Relaxed structures: Fm-3m LiF(100) on P212121 BaSiO3(001)

10 cells of LiF(100) on 3 of BaSiO3(001), with [011] along [010]; the film is strained by −0.6% and −2.2% in the plane and +1.2% along its normal. The learned potential PET-MAD placed the film on the substrate, for up to three pairs of terminations. DFT then relaxed up to 6 Å on each side of the interface, with the rest of the substrate held and the rest of the film rigid, and the same atoms of each slab alone.

The interface (18 Ba, 90 F, 90 Li, 54 O and 18 Si atoms), relaxed in r2SCAN+rVV10:
270
Lattice="0 5.5765 0 -13.7083 0 0 0 0 48" pbc="T T F"
O -10.235 2.272 6.501
O -5.666 2.272 6.501
O -1.097 2.272 6.501
Ba -12.45 3.793 6.791
Ba -7.881 3.793 6.791
Ba -3.311 3.793 6.791
O -10.241 5.154 7.288
O -5.672 5.154 7.288
O -1.102 5.154 7.288
Si -9.937 1.128 7.557
Si -5.368 1.128 7.557
Si -0.798 1.128 7.557
O -12.868 1.173 7.938
O -8.299 1.173 7.938
O -3.729 1.173 7.938
O -10.582 1.515 9.067
O -6.013 1.515 9.067
O -1.443 1.515 9.067
Si -12.206 1.656 9.386
Si -7.636 1.656 9.386
Si -3.067 1.656 9.386
O -12.503 3.227 9.575
O -7.934 3.227 9.575
O -3.364 3.227 9.575
Ba -10.164 4.535 10.241
Ba -5.594 4.535 10.241
Ba -1.025 4.535 10.241
O -12.549 0.664 10.59
O -7.98 0.664 10.59
O -3.41 0.664 10.59
O -10.297 3.43 12.625
O -5.727 3.43 12.625
O -1.158 3.43 12.625
Ba -12.654 1.756 12.948
Ba -8.085 1.756 12.948
Ba -3.515 1.756 12.948
O -10.31 0.448 13.535
O -5.74 0.448 13.535
O -1.171 0.448 13.535
Si -10.61 4.471 13.799
Si -6.04 4.471 13.799
Si -1.471 4.471 13.799
O -12.232 4.358 14.167
O -7.663 4.358 14.167
O -3.093 4.358 14.167
O -9.948 4.007 15.257
O -5.378 4.007 15.257
O -0.809 4.007 15.257
Si -12.895 3.893 15.625
Si -8.325 3.893 15.625
Si -3.756 3.893 15.625
O -12.595 2.341 15.889
O -8.025 2.341 15.889
O -3.456 2.341 15.889
Ba -10.37 1.032 16.476
Ba -5.8 1.032 16.476
Ba -1.231 1.032 16.476
O -12.582 4.935 16.799
O -8.012 4.935 16.799
O -3.443 4.935 16.799
O -5.646 2.16 18.805
O -10.243 2.11 18.855
O -1.107 2.113 18.865
Ba -12.444 3.803 19.17
Ba -7.885 3.808 19.156
Ba -3.295 3.819 19.151
O -5.662 5.151 19.748
O -10.232 5.11 19.836
O -1.047 5.106 19.816
Si -9.922 1.094 20.047
Si -5.338 1.127 19.986
Si -0.774 1.094 20.051
O -3.714 1.217 20.343
O -8.296 1.195 20.384
O -12.864 1.251 20.403
O -5.996 1.633 21.427
O -1.454 1.519 21.517
O -10.571 1.575 21.507
Si -7.616 1.682 21.834
Si -3.093 1.68 21.83
Si -12.203 1.691 21.877
O -7.955 3.236 22.04
O -3.332 3.258 21.996
O -12.489 3.253 22.109
Ba -5.595 4.446 22.55
Ba -10.139 4.54 22.675
Ba -1.025 4.517 22.658
O -12.531 0.62 23
O -7.855 0.622 22.991
O -3.502 0.663 22.977
Li -7.227 0.885 24.818
Li -4.161 0.953 24.779
Li -12.544 0.875 24.883
F -5.674 2.437 24.928
F -5.682 5.12 25.156
F -11.135 2.268 25.327
F -0.234 2.281 25.324
F -11.116 4.987 25.286
F -0.242 4.999 25.281
F -8.447 2.259 25.443
F -2.921 2.278 25.441
Li -12.53 3.609 25.425
Li -7.099 3.624 25.444
F -8.489 4.973 25.394
F -2.885 4.99 25.404
Li -9.784 0.885 25.5
Li -1.599 0.891 25.488
Li -4.266 3.649 25.468
Li -9.779 3.585 25.642
Li -1.596 3.604 25.634
Li -5.683 5.121 27.298
F -12.539 0.851 27.427
F -9.807 0.852 27.413
F -7.042 0.87 27.431
F -4.328 0.877 27.439
F -1.561 0.859 27.409
Li -11.2 2.219 27.416
Li -8.383 2.223 27.419
Li -5.684 2.221 27.43
Li -2.985 2.229 27.419
Li -0.172 2.224 27.406
F -12.537 3.648 27.375
F -7.022 3.654 27.361
F -4.346 3.658 27.37
Li -11.193 5.061 27.412
Li -8.387 5.068 27.398
Li -2.982 5.08 27.395
Li -0.178 5.064 27.411
F -9.806 3.64 27.465
F -1.56 3.647 27.461
Li -12.541 0.86 29.431
Li -9.795 0.861 29.429
Li -7.046 0.858 29.421
Li -4.325 0.859 29.422
Li -1.576 0.863 29.428
F -11.172 2.254 29.425
F -8.42 2.258 29.419
F -5.686 2.268 29.425
F -2.948 2.261 29.42
F -0.197 2.256 29.424
Li -12.541 3.65 29.434
Li -9.795 3.649 29.426
Li -7.044 3.663 29.42
Li -4.325 3.664 29.419
Li -1.576 3.652 29.423
F -11.171 5.043 29.426
F -8.422 5.045 29.417
F -5.685 5.045 29.428
F -2.946 5.048 29.418
F -0.198 5.045 29.425
F -12.539 0.866 31.434
F -9.798 0.866 31.434
F -7.056 0.866 31.434
F -4.314 0.866 31.434
F -1.573 0.866 31.434
Li -11.168 2.26 31.434
Li -8.427 2.26 31.434
Li -5.685 2.26 31.434
Li -2.943 2.26 31.434
Li -0.202 2.26 31.434
F -12.539 3.654 31.434
F -9.798 3.654 31.434
F -7.056 3.654 31.434
F -4.314 3.654 31.434
F -1.573 3.654 31.434
Li -11.168 5.048 31.434
Li -8.427 5.048 31.434
Li -5.685 5.048 31.434
Li -2.943 5.048 31.434
Li -0.202 5.048 31.434
Li -12.539 0.866 33.441
Li -9.798 0.866 33.441
Li -7.056 0.866 33.441
Li -4.314 0.866 33.441
Li -1.573 0.866 33.441
F -11.168 2.26 33.441
F -8.427 2.26 33.441
F -5.685 2.26 33.441
F -2.943 2.26 33.441
F -0.202 2.26 33.441
Li -12.539 3.654 33.441
Li -9.798 3.654 33.441
Li -7.056 3.654 33.441
Li -4.314 3.654 33.441
Li -1.573 3.654 33.441
F -11.168 5.048 33.441
F -8.427 5.048 33.441
F -5.685 5.048 33.441
F -2.943 5.048 33.441
F -0.202 5.048 33.441
F -12.539 0.866 35.448
F -9.798 0.866 35.448
F -7.056 0.866 35.448
F -4.314 0.866 35.448
F -1.573 0.866 35.448
Li -11.168 2.26 35.448
Li -8.427 2.26 35.448
Li -5.685 2.26 35.448
Li -2.943 2.26 35.448
Li -0.202 2.26 35.448
F -12.539 3.654 35.448
F -9.798 3.654 35.448
F -7.056 3.654 35.448
F -4.314 3.654 35.448
F -1.573 3.654 35.448
Li -11.168 5.048 35.448
Li -8.427 5.048 35.448
Li -5.685 5.048 35.448
Li -2.943 5.048 35.448
Li -0.202 5.048 35.448
Li -12.539 0.866 37.455
Li -9.798 0.866 37.455
Li -7.056 0.866 37.455
Li -4.314 0.866 37.455
Li -1.573 0.866 37.455
F -11.168 2.26 37.455
F -8.427 2.26 37.455
F -5.685 2.26 37.455
F -2.943 2.26 37.455
F -0.202 2.26 37.455
Li -12.539 3.654 37.455
Li -9.798 3.654 37.455
Li -7.056 3.654 37.455
Li -4.314 3.654 37.455
Li -1.573 3.654 37.455
F -11.168 5.048 37.455
F -8.427 5.048 37.455
F -5.685 5.048 37.455
F -2.943 5.048 37.455
F -0.202 5.048 37.455
F -12.536 0.865 39.464
F -9.795 0.865 39.464
F -7.053 0.865 39.464
F -4.311 0.865 39.464
F -1.57 0.865 39.464
Li -11.165 2.261 39.472
Li -8.423 2.261 39.472
Li -5.681 2.261 39.472
Li -2.94 2.261 39.472
Li -0.198 2.261 39.472
F -12.536 3.653 39.464
F -9.795 3.653 39.464
F -7.053 3.653 39.464
F -4.311 3.653 39.464
F -1.57 3.653 39.464
Li -11.165 5.049 39.472
Li -8.423 5.049 39.472
Li -5.681 5.049 39.472
Li -2.94 5.049 39.472
Li -0.198 5.049 39.472
Li -12.537 0.864 41.425
Li -9.795 0.864 41.425
Li -7.054 0.864 41.425
Li -4.312 0.864 41.425
Li -1.57 0.864 41.425
Li -12.537 3.652 41.425
Li -9.795 3.652 41.425
Li -7.054 3.652 41.425
Li -4.312 3.652 41.425
Li -1.57 3.652 41.425
F -11.164 2.259 41.508
F -8.422 2.259 41.508
F -5.681 2.259 41.508
F -2.939 2.259 41.508
F -0.197 2.259 41.508
F -11.164 5.048 41.508
F -8.422 5.048 41.508
F -5.681 5.048 41.508
F -2.939 5.048 41.508
F -0.197 5.048 41.508

The strained slab of Fm-3m LiF(100) alone (90 F and 90 Li atoms), relaxed in r2SCAN+rVV10:
180
Lattice="0 5.5765 0 -13.7083 0 0 0 0 30.24" pbc="T T F"
Li -12.538 0.873 7.127
Li -9.797 0.874 7.126
Li -7.054 0.874 7.126
Li -4.313 0.874 7.128
Li -1.571 0.874 7.128
F -11.167 2.268 7.067
F -8.425 2.269 7.068
F -5.684 2.269 7.068
F -2.942 2.269 7.068
F -0.2 2.268 7.068
Li -12.538 3.661 7.126
Li -9.796 3.663 7.127
Li -7.055 3.662 7.127
Li -4.314 3.661 7.128
Li -1.572 3.662 7.127
F -11.167 5.056 7.067
F -8.425 5.057 7.067
F -5.684 5.057 7.068
F -2.942 5.057 7.068
F -0.2 5.056 7.068
F -12.538 0.874 9.098
F -9.797 0.875 9.098
F -7.055 0.875 9.098
F -4.314 0.875 9.099
F -1.572 0.875 9.099
Li -11.169 2.269 9.087
Li -8.428 2.268 9.085
Li -5.685 2.269 9.091
Li -2.944 2.269 9.088
Li -0.201 2.269 9.086
F -12.538 3.663 9.098
F -9.797 3.663 9.098
F -7.055 3.664 9.098
F -4.313 3.663 9.099
F -1.572 3.663 9.098
Li -11.168 5.057 9.087
Li -8.426 5.057 9.087
Li -5.685 5.057 9.085
Li -2.943 5.057 9.086
Li -0.201 5.056 9.086
Li -12.541 0.875 11.106
Li -9.799 0.875 11.106
Li -7.058 0.875 11.105
Li -4.315 0.875 11.106
Li -1.573 0.875 11.105
F -11.169 2.27 11.106
F -8.427 2.27 11.106
F -5.686 2.27 11.105
F -2.944 2.27 11.106
F -0.202 2.269 11.106
Li -12.541 3.664 11.107
Li -9.798 3.663 11.106
Li -7.058 3.664 11.106
Li -4.315 3.664 11.105
Li -1.574 3.664 11.105
F -11.169 5.058 11.106
F -8.427 5.058 11.106
F -5.685 5.058 11.106
F -2.944 5.058 11.106
F -0.202 5.058 11.106
F -12.541 0.876 13.115
F -9.799 0.876 13.115
F -7.058 0.876 13.115
F -4.316 0.876 13.115
F -1.574 0.876 13.115
Li -11.17 2.271 13.115
Li -8.428 2.271 13.115
Li -5.687 2.271 13.115
Li -2.945 2.271 13.115
Li -0.203 2.271 13.115
F -12.541 3.665 13.115
F -9.799 3.665 13.115
F -7.058 3.665 13.115
F -4.316 3.665 13.115
F -1.574 3.665 13.115
Li -11.17 5.059 13.115
Li -8.428 5.059 13.115
Li -5.687 5.059 13.115
Li -2.945 5.059 13.115
Li -0.203 5.059 13.115
Li -12.541 0.876 15.121
Li -9.799 0.876 15.121
Li -7.058 0.876 15.121
Li -4.316 0.876 15.121
Li -1.574 0.876 15.121
F -11.17 2.271 15.121
F -8.428 2.271 15.121
F -5.687 2.271 15.121
F -2.945 2.271 15.121
F -0.203 2.271 15.121
Li -12.541 3.665 15.121
Li -9.799 3.665 15.121
Li -7.058 3.665 15.121
Li -4.316 3.665 15.121
Li -1.574 3.665 15.121
F -11.17 5.059 15.121
F -8.428 5.059 15.121
F -5.687 5.059 15.121
F -2.945 5.059 15.121
F -0.203 5.059 15.121
F -12.541 0.876 17.128
F -9.799 0.876 17.128
F -7.058 0.876 17.128
F -4.316 0.876 17.128
F -1.574 0.876 17.128
Li -11.17 2.271 17.128
Li -8.428 2.271 17.128
Li -5.687 2.271 17.128
Li -2.945 2.271 17.128
Li -0.203 2.271 17.128
F -12.541 3.665 17.128
F -9.799 3.665 17.128
F -7.058 3.665 17.128
F -4.316 3.665 17.128
F -1.574 3.665 17.128
Li -11.17 5.059 17.128
Li -8.428 5.059 17.128
Li -5.687 5.059 17.128
Li -2.945 5.059 17.128
Li -0.203 5.059 17.128
Li -12.541 0.876 19.135
Li -9.799 0.876 19.135
Li -7.058 0.876 19.135
Li -4.316 0.876 19.135
Li -1.574 0.876 19.135
F -11.17 2.271 19.135
F -8.428 2.271 19.135
F -5.687 2.271 19.135
F -2.945 2.271 19.135
F -0.203 2.271 19.135
Li -12.541 3.665 19.135
Li -9.799 3.665 19.135
Li -7.058 3.665 19.135
Li -4.316 3.665 19.135
Li -1.574 3.665 19.135
F -11.17 5.059 19.135
F -8.428 5.059 19.135
F -5.687 5.059 19.135
F -2.945 5.059 19.135
F -0.203 5.059 19.135
F -12.538 0.876 21.145
F -9.796 0.876 21.145
F -7.055 0.876 21.145
F -4.313 0.876 21.145
F -1.571 0.876 21.145
F -12.538 3.664 21.145
F -9.796 3.664 21.145
F -7.055 3.664 21.145
F -4.313 3.664 21.145
F -1.571 3.664 21.145
Li -11.166 2.272 21.153
Li -8.425 2.272 21.153
Li -5.683 2.272 21.153
Li -2.941 2.272 21.153
Li -0.2 2.272 21.153
Li -11.166 5.06 21.153
Li -8.425 5.06 21.153
Li -5.683 5.06 21.153
Li -2.941 5.06 21.153
Li -0.2 5.06 21.153
Li -12.538 0.874 23.106
Li -9.797 0.874 23.106
Li -7.055 0.874 23.106
Li -4.313 0.874 23.106
Li -1.572 0.874 23.106
Li -12.538 3.663 23.106
Li -9.797 3.663 23.106
Li -7.055 3.663 23.106
Li -4.313 3.663 23.106
Li -1.572 3.663 23.106
F -11.166 2.27 23.188
F -8.424 2.27 23.188
F -5.682 2.27 23.188
F -2.941 2.27 23.188
F -0.199 2.27 23.188
F -11.166 5.058 23.188
F -8.424 5.058 23.188
F -5.682 5.058 23.188
F -2.941 5.058 23.188
F -0.199 5.058 23.188
